Relaxed crystal structures

BeP2N4 (R-3), relaxed in r2SCAN:
{"group": "R-3", "cell": {"a": 12.703, "c": 8.348}, "sites": [["Be", "18f", 0.018, 0.2116, 0.2498], ["P", "18f", 0.0133, 0.2094, 0.9172], ["P", "18f", 0.0184, 0.2128, 0.5828], ["N", "18f", 0.0009, 0.6631, 0.7507], ["N", "18f", 0.0803, 0.2042, 0.7515], ["N", "18f", 0.0893, 0.2114, 0.0748], ["N", "18f", 0.0944, 0.2125, 0.4253]]}

LiBeN (P21/c), relaxed in r2SCAN:
{"group": "P2_1/c", "cell": {"a": 4.594, "b": 4.417, "c": 4.706, "beta": 96.42}, "sites": [["Li", "4e", 0.4492, 0.7567, 0.4808], ["Be", "4e", 0.0664, 0.3134, 0.3904], ["N", "4e", 0.2177, 0.047, 0.2087]]}

NaBeN (Cmce), relaxed in r2SCAN:
{"group": "Cmce", "cell": {"a": 8.117, "b": 5.638, "c": 5.657}, "sites": [["Na", "8d", 0.1756, 0, 0], ["Be", "8f", 0, 0.1299, 0.3695], ["N", "8f", 0, 0.1656, 0.6636]]}

Na2Be(N3)N (P21/c), relaxed in r2SCAN:
{"group": "P2_1/c", "cell": {"a": 11.69, "b": 5.71, "c": 5.808, "beta": 93.15}, "sites": [["Na", "4e", 0.1128, 0.4899, 0.0166], ["Na", "4e", 0.3629, 0.0093, 0.1332], ["Be", "4e", -0.0045, 0.3738, 0.3713], ["N", "4e", -0.0074, 0.1681, 0.1632], ["N", "4e", 0.3198, 0.3982, 1.0118], ["N", "4e", 0.3757, 0.5116, 0.1435], ["N", "4e", 0.4302, 0.6268, 0.2761]]}

Na3Be2(N3)N2 (Aea2), relaxed in r2SCAN:
{"group": "Aea2", "cell": {"a": 5.674, "b": 5.684, "c": 14.547}, "sites": [["Na", "4a", 0, 0, 0.103], ["Na", "4a", 0, 0, 0.9104], ["Na", "4a", 0, 0, 0.6914], ["Be", "8b", 0.1291, 0.6295, 0.0185], ["N", "8b", 0.3345, 0.8355, 0.0247], ["N", "4a", 0, 0, 0.2825], ["N", "8b", 0.1468, 0.1455, 0.2811]]}

Na2Be(N3)N (Aea2), relaxed in r2SCAN:
{"group": "Aea2", "cell": {"a": 5.689, "b": 5.68, "c": 20.712}, "sites": [["Na", "4a", 0, 0, 0.0725], ["Na", "4a", 0, 0, 0.9357], ["Na", "4a", 0, 0, 0.6335], ["Na", "4a", 0, 0, 0.7868], ["Be", "8b", 0.1298, 0.6295, 0.0145], ["N", "8b", 0.3358, 0.8349, 0.0198], ["N", "4a", 0, 0, 0.2015], ["N", "8b", 0.1452, 0.8531, 0.2007], ["N", "4a", 0, 0, 0.3497], ["N", "8b", 0.1457, 0.146, 0.3496]]}

Na3Be2(N3)N2 (P21), relaxed in r2SCAN:
{"group": "P2_1", "cell": {"a": 5.74, "b": 5.562, "c": 8.375, "beta": 102.23}, "sites": [["Na", "2a", 0.8461, 0.01, 0.1785], ["Na", "2a", 0.7091, 0.9599, 0.845], ["Na", "2a", 0.7377, 0.5603, 0.3627], ["Be", "2a", 0.885, 0.6101, 0.0205], ["Be", "2a", 0.6156, 0.3581, -0.0118], ["N", "2a", 0.9074, 0.3149, -0.0104], ["N", "2a", 0.604, 0.6542, 0.0474], ["N", "2a", 0.7459, 0.036, 0.5051], ["N", "2a", 0.8781, 0.1648, 0.4566], ["N", "2a", 0.6173, 0.9036, 0.5525]]}

K3Be2(N3)N2 (Aea2), relaxed in r2SCAN:
{"group": "Aea2", "cell": {"a": 5.834, "b": 5.838, "c": 17.213}, "sites": [["K", "4a", 0, 0, 0.095], ["K", "4a", 0, 0, 0.8888], ["K", "4a", 0, 0, 0.6704], ["Be", "8b", 0.1294, 0.6295, 0.0011], ["N", "8b", 0.337, 0.8373, 0.0063], ["N", "4a", 0, 0, 0.2655], ["N", "8b", 0.1424, 0.1422, 0.2644]]}

Li3Be2(N3)N2 (Pc), relaxed in r2SCAN:
{"group": "Pc", "cell": {"a": 7.466, "b": 5.057, "c": 5.758, "beta": 114.94}, "sites": [["Li", "2a", 0.177, 0.268, 0.059], ["Li", "2a", 0.8157, 0.2847, 0.973], ["Li", "2a", 0.4024, 0.831, 0.2984], ["Be", "2a", 0.0734, 0.1356, 0.3931], ["Be", "2a", 1.0191, 0.3619, 0.6451], ["N", "2a", 0.1198, 0.9392, 0.2006], ["N", "2a", 0.9917, 0.5552, 0.8521], ["N", "2a", 0.5613, 0.2679, 0.2787], ["N", "2a", 0.5272, 0.4728, 0.3422], ["N", "2a", 0.5924, 0.0621, 0.2066]]}
